Relaxed surfaces of Ag3SF (R3)

Miller indices refer to the conventional cell with roughly a = 6.2 Å, c = 9.1 Å. A slab's termination, or an adsorbate's site, needn't be the most stable one. Unless it was free, the lattice is the bulk crystal's, which may come from another functional.

A (01-12) slab (15 Ag, 5 F and 5 S atoms), relaxed in r2SCAN with the first 13 atoms held:
25
Lattice="4.6178 0 0 0 6.124 0 0 0 30.5429" pbc="T T F"
F 1.024 0 11.403
Ag 0.507 3.883 11.601
S 2.829 3.062 12.003
Ag 2.301 0.888 13.108
Ag 3.39 4.415 14.023
F 0.467 3.062 14.814
Ag 4.568 0.821 15.012
S 2.272 0 15.414
Ag 1.744 3.95 16.52
Ag 2.833 1.353 17.434
F 4.528 0 18.226
Ag 4.011 3.883 18.424
S 1.715 3.062 18.826
S 3.755 0.059 8.269
F 2.166 2.955 8.411
Ag 0.453 4.182 8.512
Ag 1.411 0.788 8.612
Ag 2.872 4.801 10.139
Ag 3.774 1.559 10.276
Ag 1.018 1.015 20.028
Ag 1.945 4.54 20.723
Ag 3.338 0.753 21.794
S 1.008 0.077 22.335
Ag 4.315 4.239 22.41
F 2.758 2.859 22.454

A (11-20) slab (15 Ag, 5 F and 5 S atoms), relaxed in r2SCAN with the first 10 atoms held:
25
Lattice="4.6178 0 0 1.1142 6.8229 0 0 0 29.2449" pbc="T T F"
S 1.232 1.466 11.971
F 3.594 4.278 11.971
Ag 3.554 1.064 12.792
Ag 2.316 5.983 12.859
Ag 0.671 3.486 13.324
F 3.037 0.866 15.033
S 1.789 4.878 15.033
Ag 1.759 2.572 15.921
Ag 4.111 4.476 15.854
Ag 0.114 0.075 16.386
S 1.149 4.985 8.63
Ag 4.347 3.02 8.956
Ag 3.466 5.764 8.974
F 3.07 1.332 9.082
Ag 1.247 6.809 10.321
Ag 1.92 3.517 10.541
S 1.093 1.552 18.098
F 3.54 4.431 18.089
Ag 3.378 1.096 18.795
Ag 2.138 6.084 19.104
Ag 0.596 3.628 19.493
F 3.803 1.071 21.227
Ag 2.825 2.899 21.19
Ag 4.083 5.717 21.19
S 1.789 4.977 21.328

A (02-21) slab (18 Ag, 6 F and 6 S atoms), relaxed in r2SCAN with the first 10 atoms held:
30
Lattice="6.124 0 0 -3.062 6.1982 0 0 0 28.7017" pbc="T T F"
Ag -1.709 4.822 12.283
S 3.062 0.323 12.829
Ag 0.888 1.372 13.462
Ag 0.821 4.383 13.758
F 3.062 3.842 13.877
Ag 4.415 0.966 14.825
S 0 2.665 15.371
Ag 3.95 3.715 16.004
Ag 0.821 0.528 16.299
F 0 6.185 16.418
S -0.057 1.612 7.597
Ag 3.85 0.714 8.196
Ag -1.399 3.217 8.824
F -0.603 5.42 8.795
Ag 1.532 2.462 9.222
Ag -2.95 6.004 9.227
S 3.028 3.927 10.462
Ag 0.726 4.89 10.842
Ag 4.218 1.528 11.001
F 0.117 2.496 11.517
Ag 1.269 3.519 17.292
S 3.144 4.98 17.959
Ag 4.091 0.268 18.444
Ag 1.128 0.853 19.248
F -0.138 2.794 19.164
Ag 3.397 2.923 19.327
Ag -0.442 4.772 20.173
S 3.177 0.947 20.764
Ag 2.085 5.815 20.999
F 3.634 4.442 21.27
